Relaxed structures from a DFT study of the reaction RuF4* → RuF3* + F* on Al-terminated RuAl(100) precovered with 5.6 CH3 per nm²

They can include metastable forms and reference structures, such as a clean host or a free molecule. Learned potentials proposed many of the starting structures, and made any amorphous part.

A slab (Al48C6H18Ru36), relaxed in rev-vdW-DF2 with the first 48 atoms held:
108
Lattice="10.7907 0 0 -4.1503 9.9606 0 0 0 25" pbc="T T F"
Al 0 0 6
Al 4.15 0.83 6
Al 8.3 1.66 6
Al 1.66 2.49 6
Al 5.81 3.32 6
Al -0.83 4.15 6
Al 3.32 4.98 6
Al 7.471 5.81 6
Al 0.83 6.64 6
Al 4.98 7.471 6
Al -1.66 8.3 6
Al 2.49 9.131 6
Ru 2.075 0.415 7.496
Ru 6.225 1.245 7.496
Ru -0.415 2.075 7.496
Ru 3.735 2.905 7.496
Ru 7.886 3.735 7.496
Ru 1.245 4.565 7.496
Ru 5.395 5.395 7.496
Ru -1.245 6.225 7.496
Ru 2.905 7.056 7.496
Ru 7.055 7.886 7.496
Ru 0.415 8.716 7.496
Ru 4.565 9.546 7.496
Al 0 0 8.993
Al 4.15 0.83 8.993
Al 8.3 1.66 8.993
Al 1.66 2.49 8.993
Al 5.81 3.32 8.993
Al -0.83 4.15 8.993
Al 3.32 4.98 8.993
Al 7.471 5.81 8.993
Al 0.83 6.64 8.993
Al 4.98 7.471 8.993
Al -1.66 8.3 8.993
Al 2.49 9.131 8.993
Ru 2.075 0.415 10.489
Ru 6.225 1.245 10.489
Ru -0.415 2.075 10.489
Ru 3.735 2.905 10.489
Ru 7.886 3.735 10.489
Ru 1.245 4.565 10.489
Ru 5.395 5.395 10.489
Ru -1.245 6.225 10.489
Ru 2.905 7.056 10.489
Ru 7.055 7.886 10.489
Ru 0.415 8.716 10.489
Ru 4.565 9.546 10.489
Al 0.019 0.026 11.975
Al 4.158 0.845 11.989
Al 8.31 1.663 11.985
Al 1.641 2.51 12.016
Al 5.798 3.319 11.977
Al -0.81 4.159 12.006
Al 3.301 4.95 12.008
Al 7.476 5.799 11.971
Al 0.834 6.62 11.999
Al 4.97 7.471 11.96
Al -1.668 8.307 11.966
Al 2.495 9.116 11.96
Ru 2.124 0.46 13.531
Ru 6.235 1.239 13.493
Ru 7.918 3.7 13.526
Ru 5.37 5.397 13.498
Ru -1.215 6.221 13.511
Ru 2.882 6.998 13.516
Ru 7.047 7.886 13.5
Ru 0.412 8.72 13.48
Ru 4.576 9.568 13.483
Ru -0.438 2.127 13.558
Ru 3.686 2.879 13.568
Ru 1.245 4.568 13.619
Al 0.021 0.035 14.743
Al 5.805 3.312 14.74
Al 7.473 5.788 14.741
Al -1.654 8.309 14.746
Al 2.496 9.104 14.72
Al 4.948 7.487 14.754
Al 4.212 0.82 15.091
Al 8.286 1.623 15.082
Al 1.61 2.48 15.129
Al -0.848 4.2 15.114
Al 3.333 4.946 15.108
Al 0.836 6.678 15.088
C 4.421 0.737 17.077
C 8.186 1.309 17.059
C 1.434 2.152 17.096
C -1.232 4.493 17.064
C 3.661 5.032 17.084
C 0.881 7.034 17.059
H -1.701 5.486 17.193
H 7.852 0.275 17.263
H 1.424 1.064 17.289
H 1.663 7.775 17.305
H 5.366 0.245 17.361
H 4.521 4.4 17.37
H 3.902 6.062 17.401
H -0.073 7.452 17.425
H 4.439 1.745 17.525
H 0.491 2.559 17.488
H 8.856 3.745 17.457
H 3.608 0.182 17.573
H 9.166 1.427 17.552
H 7.476 1.975 17.577
H 2.253 2.567 17.701
H -0.346 4.489 17.715
H 2.804 4.703 17.691
H 1.094 6.138 17.658
